Relaxed structures: Pm-3m MgAg(100) on Fm-3m PbSe(100)

9 cells of MgAg(100) on 5 of PbSe(100), with [001] along [01-3]; the film is strained by −1.4% and −1.4% in the plane and +2.3% along its normal. The learned potential PET-MAD placed the film on the substrate, for up to three pairs of terminations. DFT then relaxed up to 6 Å on each side of the interface, with the rest of the substrate held and the rest of the film rigid, and the same atoms of each slab alone.

The interface (36 Ag, 36 Mg, 40 Pb and 40 Se atoms), relaxed in r2SCAN+rVV10:
152
Lattice="4.3452 8.6904 0 -8.6904 4.3452 0 0 0 50.4" pbc="T T F"
Pb -2.178 2.171 7.349
Se -4.348 4.338 7.329
Se -0.002 4.338 7.329
Pb -6.523 6.516 7.349
Pb -2.178 6.516 7.349
Pb 2.167 6.516 7.349
Se -4.348 8.683 7.329
Se -0.003 8.683 7.329
Pb -2.178 10.861 7.349
Se -4.348 13.028 7.329
Se -2.177 2.169 10.234
Pb -4.349 4.345 10.226
Pb -0.003 4.345 10.226
Se -6.522 6.514 10.234
Se -2.177 6.514 10.234
Se 2.168 6.514 10.234
Pb -4.349 8.69 10.226
Pb -0.003 8.69 10.226
Pb 4.342 8.69 10.226
Se -2.177 10.859 10.234
Se 0 0 13.435
Pb -2.173 2.173 13.435
Se -4.345 4.345 13.435
Se 0 4.345 13.435
Pb -6.518 6.518 13.435
Pb -2.173 6.518 13.435
Pb 2.173 6.518 13.435
Se -4.345 8.69 13.435
Se 0 8.69 13.435
Pb -2.173 10.863 13.435
Pb 0 0 16.508
Se -2.173 2.173 16.508
Pb -4.345 4.345 16.508
Pb 0 4.345 16.508
Se -6.518 6.518 16.508
Se -2.173 6.518 16.508
Se 2.173 6.518 16.508
Pb -4.345 8.69 16.508
Pb 0 8.69 16.508
Se -2.173 10.863 16.508
Se 0 0 19.58
Pb -2.173 2.173 19.58
Se -4.345 4.345 19.58
Se 0 4.345 19.58
Pb -6.518 6.518 19.58
Pb -2.173 6.518 19.58
Pb 2.173 6.518 19.58
Se -4.345 8.69 19.58
Se 0 8.69 19.58
Pb -2.173 10.863 19.58
Pb 0 0 22.653
Se -2.173 2.173 22.653
Pb -4.345 4.345 22.653
Pb 0 4.345 22.653
Se -6.518 6.518 22.653
Se -2.173 6.518 22.653
Se 2.173 6.518 22.653
Pb -4.345 8.69 22.653
Pb 0 8.69 22.653
Se -2.173 10.863 22.653
Pb -2.195 10.871 25.648
Se -0.009 0.008 25.7
Pb -2.174 2.182 25.702
Se -4.343 4.344 25.704
Se -0.004 4.335 25.699
Pb -6.533 6.515 25.685
Pb -2.167 6.507 25.714
Pb 2.175 6.494 25.676
Se -4.346 8.679 25.709
Se -0.001 8.69 25.7
Pb -0.057 8.645 28.701
Pb -4.382 4.201 28.753
Pb -8.598 4.361 28.794
Pb -0.02 4.451 28.83
Pb -4.456 8.699 28.778
Se -2.217 10.869 28.801
Se -2.133 6.532 28.949
Se 2.159 6.479 28.857
Se -6.553 6.492 29.097
Se -2.275 2.205 29.169
Mg -2.293 4.06 31.434
Mg 2.142 5.616 31.435
Mg -0.928 7.029 31.437
Mg -2.332 11.325 31.433
Mg 0.664 2.595 31.468
Mg -5.196 5.649 31.483
Mg 0.71 9.918 31.514
Mg -3.734 8.459 31.73
Mg 3.519 8.467 31.708
Ag -0.092 4.842 32.947
Ag -4.487 3.4 33.027
Ag -7.289 4.839 33.149
Ag -2.994 6.227 33.13
Ag 1.292 7.7 33.096
Ag -1.503 9.222 33.097
Ag -1.532 1.987 33.186
Ag -5.954 7.745 33.167
Ag -4.451 10.64 33.197
Mg 0.609 2.683 34.79
Mg -2.273 4.121 34.772
Mg -5.159 5.565 34.791
Mg 2.036 5.568 34.772
Mg -0.838 6.993 34.759
Mg -3.705 8.444 34.81
Mg 3.498 8.47 34.815
Mg 0.628 9.925 34.775
Mg -2.261 11.355 34.782
Ag -1.554 1.944 36.431
Ag -4.451 3.393 36.431
Ag -7.348 4.841 36.431
Ag -0.106 4.841 36.431
Ag -3.002 6.29 36.431
Ag -5.899 7.738 36.431
Ag 1.343 7.738 36.431
Ag -1.554 9.186 36.431
Ag -4.451 10.635 36.431
Mg 0.619 2.668 38.112
Mg -2.278 4.117 38.112
Mg -5.175 5.565 38.112
Mg 2.067 5.565 38.112
Mg -0.83 7.014 38.112
Mg -3.727 8.462 38.112
Mg 3.515 8.462 38.112
Mg 0.619 9.911 38.112
Mg -2.278 11.359 38.112
Ag -1.555 1.946 39.765
Ag -4.452 3.394 39.765
Ag -7.349 4.842 39.765
Ag -0.107 4.842 39.765
Ag -3.004 6.291 39.765
Ag -5.9 7.739 39.765
Ag 1.341 7.739 39.765
Ag -1.555 9.188 39.765
Ag -4.452 10.636 39.765
Mg 0.617 2.668 41.462
Mg -2.279 4.116 41.462
Mg -5.176 5.565 41.462
Mg 2.066 5.565 41.462
Mg -0.831 7.013 41.462
Mg -3.728 8.461 41.462
Mg 3.514 8.461 41.462
Mg 0.617 9.91 41.462
Mg -2.279 11.358 41.462
Ag -1.555 1.944 43.063
Ag -4.452 3.393 43.063
Ag -7.349 4.841 43.063
Ag -0.107 4.841 43.063
Ag -3.003 6.289 43.063
Ag -5.9 7.738 43.063
Ag 1.342 7.738 43.063
Ag -1.555 9.186 43.063
Ag -4.452 10.634 43.063

The strained slab of Pm-3m MgAg(100) alone (36 Ag and 36 Mg atoms), relaxed in r2SCAN+rVV10:
72
Lattice="4.3452 8.6904 0 -8.6904 4.3452 0 0 0 25.6" pbc="T T F"
Mg 0.617 2.668 7.057
Mg -2.28 4.116 7.057
Mg -5.177 5.565 7.058
Mg 2.065 5.565 7.058
Mg -0.832 7.013 7.057
Mg -3.728 8.461 7.059
Mg 3.514 8.461 7.057
Mg 0.617 9.91 7.056
Mg -2.28 11.358 7.058
Ag -1.555 1.944 8.61
Ag -4.452 3.392 8.611
Ag -7.35 4.841 8.611
Ag -0.108 4.84 8.611
Ag -3.003 6.288 8.612
Ag -5.901 7.738 8.612
Ag 1.341 7.738 8.61
Ag -1.554 9.186 8.611
Ag -4.452 10.635 8.611
Mg 0.617 2.668 10.297
Mg -2.28 4.116 10.297
Mg -5.176 5.564 10.297
Mg 2.065 5.565 10.296
Mg -0.831 7.013 10.296
Mg -3.728 8.461 10.296
Mg 3.514 8.461 10.296
Mg 0.618 9.91 10.297
Mg -2.279 11.358 10.296
Ag -1.556 1.944 11.953
Ag -4.452 3.392 11.953
Ag -7.349 4.84 11.953
Ag -0.107 4.84 11.953
Ag -3.004 6.289 11.953
Ag -5.901 7.737 11.953
Ag 1.341 7.737 11.953
Ag -1.556 9.185 11.953
Ag -4.452 10.634 11.953
Mg 0.617 2.668 13.635
Mg -2.28 4.116 13.635
Mg -5.176 5.564 13.635
Mg 2.066 5.564 13.635
Mg -0.831 7.013 13.635
Mg -3.728 8.461 13.635
Mg 3.514 8.461 13.635
Mg 0.617 9.91 13.635
Mg -2.28 11.358 13.635
Ag -1.557 1.945 15.288
Ag -4.454 3.393 15.288
Ag -7.35 4.841 15.288
Ag -0.108 4.841 15.288
Ag -3.005 6.29 15.288
Ag -5.902 7.738 15.288
Ag 1.34 7.738 15.288
Ag -1.557 9.187 15.288
Ag -4.454 10.635 15.288
Mg 0.616 2.667 16.985
Mg -2.281 4.115 16.985
Mg -5.178 5.564 16.985
Mg 2.064 5.564 16.985
Mg -0.833 7.012 16.985
Mg -3.729 8.461 16.985
Mg 3.513 8.461 16.985
Mg 0.616 9.909 16.985
Mg -2.281 11.357 16.985
Ag -1.557 1.943 18.585
Ag -4.453 3.392 18.585
Ag -7.35 4.84 18.585
Ag -0.108 4.84 18.585
Ag -3.005 6.288 18.585
Ag -5.902 7.737 18.585
Ag 1.34 7.737 18.585
Ag -1.557 9.185 18.585
Ag -4.453 10.634 18.585

The interface (36 Ag, 36 Mg, 40 Pb and 40 Se atoms), relaxed in r2SCAN+rVV10:
152
Lattice="4.3452 8.6904 0 -8.6904 4.3452 0 0 0 50.4" pbc="T T F"
Pb -2.178 2.171 7.408
Se -4.348 4.338 7.388
Se -0.002 4.338 7.388
Pb -6.523 6.516 7.408
Pb -2.178 6.516 7.408
Pb 2.167 6.516 7.408
Se -4.348 8.683 7.388
Se -0.003 8.683 7.388
Pb -2.178 10.861 7.408
Se -4.348 13.028 7.388
Se -2.177 2.169 10.293
Pb -4.349 4.345 10.286
Pb -0.003 4.345 10.286
Se -6.522 6.514 10.293
Se -2.177 6.514 10.293
Se 2.168 6.514 10.293
Pb -4.349 8.69 10.286
Pb -0.003 8.69 10.286
Pb 4.342 8.69 10.286
Se -2.177 10.859 10.293
Se 0 0 13.495
Pb -2.173 2.173 13.495
Se -4.345 4.345 13.495
Se 0 4.345 13.495
Pb -6.518 6.518 13.495
Pb -2.173 6.518 13.495
Pb 2.173 6.518 13.495
Se -4.345 8.69 13.495
Se 0 8.69 13.495
Pb -2.173 10.863 13.495
Pb 0 0 16.567
Se -2.173 2.173 16.567
Pb -4.345 4.345 16.567
Pb 0 4.345 16.567
Se -6.518 6.518 16.567
Se -2.173 6.518 16.567
Se 2.173 6.518 16.567
Pb -4.345 8.69 16.567
Pb 0 8.69 16.567
Se -2.173 10.863 16.567
Se 0 0 19.64
Pb -2.173 2.173 19.64
Se -4.345 4.345 19.64
Se 0 4.345 19.64
Pb -6.518 6.518 19.64
Pb -2.173 6.518 19.64
Pb 2.173 6.518 19.64
Se -4.345 8.69 19.64
Se 0 8.69 19.64
Pb -2.173 10.863 19.64
Pb 0 0 22.712
Se -2.173 2.173 22.712
Pb -4.345 4.345 22.712
Pb 0 4.345 22.712
Se -6.518 6.518 22.712
Se -2.173 6.518 22.712
Se 2.173 6.518 22.712
Pb -4.345 8.69 22.712
Pb 0 8.69 22.712
Se -2.173 10.863 22.712
Pb -2.153 2.18 25.735
Se -8.679 4.35 25.777
Se -4.342 4.352 25.817
Se 0.012 4.353 25.791
Pb -6.518 6.536 25.794
Pb -2.171 6.531 25.775
Pb 2.198 6.514 25.832
Se -4.336 8.689 25.772
Se 0.013 8.688 25.788
Pb -2.173 10.845 25.765
Se -2.168 2.183 28.779
Pb -4.281 4.384 28.807
Pb -0.078 8.693 28.816
Pb 4.281 8.721 28.833
Se -2.144 10.865 28.828
Pb 0.039 4.228 28.856
Se -6.515 6.538 28.923
Se -2.16 6.515 28.868
Se 2.217 6.546 28.93
Pb -4.265 8.768 28.914
Ag -1.84 2.683 31.397
Ag -7.47 5.558 31.396
Ag -3.21 6.95 31.39
Ag -6.135 8.408 31.388
Ag -1.766 9.954 31.387
Ag -4.763 11.312 31.38
Ag -0.363 5.583 31.479
Ag 1.116 8.393 31.513
Ag -4.692 4.096 31.651
Mg 0.372 3.382 33.039
Mg -3.961 9.151 33.014
Mg 3.334 9.18 33.019
Mg -2.493 4.823 33.122
Mg 1.835 6.224 33.104
Mg -5.382 6.311 33.119
Mg -1.078 7.76 33.081
Mg 0.395 10.578 33.102
Mg -2.582 12.059 33.079
Ag -1.772 2.633 34.733
Ag -7.58 5.56 34.743
Ag 1.143 8.431 34.749
Ag -1.805 9.904 34.74
Ag -4.701 4.085 34.762
Ag -0.336 5.558 34.766
Ag -3.224 7.011 34.754
Ag -6.135 8.443 34.767
Ag -4.698 11.33 34.752
Mg 0.387 3.374 36.393
Mg -2.51 4.823 36.393
Mg -5.407 6.271 36.393
Mg 1.835 6.271 36.393
Mg -1.062 7.72 36.393
Mg -3.958 9.168 36.393
Mg 3.284 9.168 36.393
Mg 0.387 10.616 36.393
Mg -2.51 12.065 36.393
Ag -1.786 2.65 38.074
Ag -4.683 4.098 38.074
Ag -7.58 5.547 38.074
Ag -0.338 5.547 38.074
Ag -3.234 6.995 38.074
Ag -6.131 8.444 38.074
Ag 1.111 8.444 38.074
Ag -1.786 9.892 38.074
Ag -4.683 11.341 38.074
Mg 0.387 3.373 39.715
Mg -2.51 4.822 39.715
Mg -5.407 6.27 39.715
Mg 1.835 6.27 39.715
Mg -1.062 7.718 39.715
Mg -3.959 9.167 39.715
Mg 3.284 9.167 39.715
Mg 0.387 10.615 39.715
Mg -2.51 12.064 39.715
Ag -1.786 2.651 41.412
Ag -4.683 4.099 41.412
Ag -7.58 5.548 41.412
Ag -0.338 5.548 41.412
Ag -3.234 6.996 41.412
Ag -6.131 8.444 41.412
Ag 1.111 8.444 41.412
Ag -1.786 9.893 41.412
Ag -4.683 11.341 41.412
Mg 0.386 3.374 43
Mg -2.51 4.822 43
Mg -5.407 6.271 43
Mg 1.835 6.271 43
Mg -1.062 7.719 43
Mg -3.959 9.168 43
Mg 3.283 9.168 43
Mg 0.387 10.616 43
Mg -2.51 12.064 43

The strained slab of Pm-3m MgAg(100) alone (36 Ag and 36 Mg atoms), relaxed in r2SCAN+rVV10:
72
Lattice="4.3452 8.6904 0 -8.6904 4.3452 0 0 0 25.6" pbc="T T F"
Ag -1.78 2.652 7.021
Ag -4.677 4.101 7.021
Ag -7.574 5.549 7.021
Ag -0.332 5.549 7.021
Ag -3.229 6.997 7.021
Ag -6.125 8.446 7.021
Ag 1.117 8.446 7.021
Ag -1.78 9.894 7.021
Ag -4.677 11.342 7.021
Mg 0.392 3.376 8.622
Mg -2.504 4.824 8.622
Mg -5.401 6.272 8.622
Mg 1.841 6.272 8.622
Mg -1.056 7.721 8.622
Mg -3.953 9.169 8.622
Mg 3.289 9.169 8.622
Mg 0.392 10.618 8.622
Mg -2.504 12.066 8.622
Ag -1.781 2.653 10.32
Ag -4.678 4.101 10.32
Ag -7.575 5.55 10.32
Ag -0.333 5.55 10.32
Ag -3.229 6.998 10.32
Ag -6.126 8.446 10.32
Ag 1.116 8.446 10.32
Ag -1.781 9.895 10.32
Ag -4.678 11.343 10.32
Mg 0.393 3.376 11.972
Mg -2.504 4.824 11.972
Mg -5.401 6.273 11.972
Mg 1.841 6.273 11.972
Mg -1.056 7.721 11.972
Mg -3.953 9.169 11.972
Mg 3.289 9.169 11.972
Mg 0.393 10.618 11.972
Mg -2.504 12.066 11.972
Ag -1.78 2.652 13.653
Ag -4.677 4.1 13.653
Ag -7.574 5.548 13.653
Ag -0.332 5.548 13.653
Ag -3.228 6.997 13.653
Ag -6.125 8.445 13.653
Ag 1.117 8.445 13.653
Ag -1.78 9.894 13.653
Ag -4.677 11.342 13.653
Mg 0.393 3.375 15.294
Mg -2.504 4.823 15.294
Mg -5.401 6.272 15.294
Mg 1.841 6.271 15.294
Mg -1.056 7.72 15.294
Mg -3.953 9.168 15.294
Mg 3.289 9.168 15.294
Mg 0.393 10.617 15.294
Mg -2.504 12.065 15.294
Ag -1.78 2.652 16.991
Ag -4.677 4.101 16.991
Ag -7.574 5.549 16.991
Ag -0.332 5.549 16.991
Ag -3.228 6.998 16.991
Ag -6.125 8.446 16.991
Ag 1.117 8.446 16.991
Ag -1.78 9.894 16.991
Ag -4.677 11.343 16.991
Mg 0.392 3.375 18.579
Mg -2.504 4.824 18.579
Mg -5.401 6.272 18.579
Mg 1.841 6.272 18.579
Mg -1.056 7.721 18.579
Mg -3.953 9.169 18.579
Mg 3.289 9.169 18.579
Mg 0.392 10.617 18.579
Mg -2.504 12.066 18.579
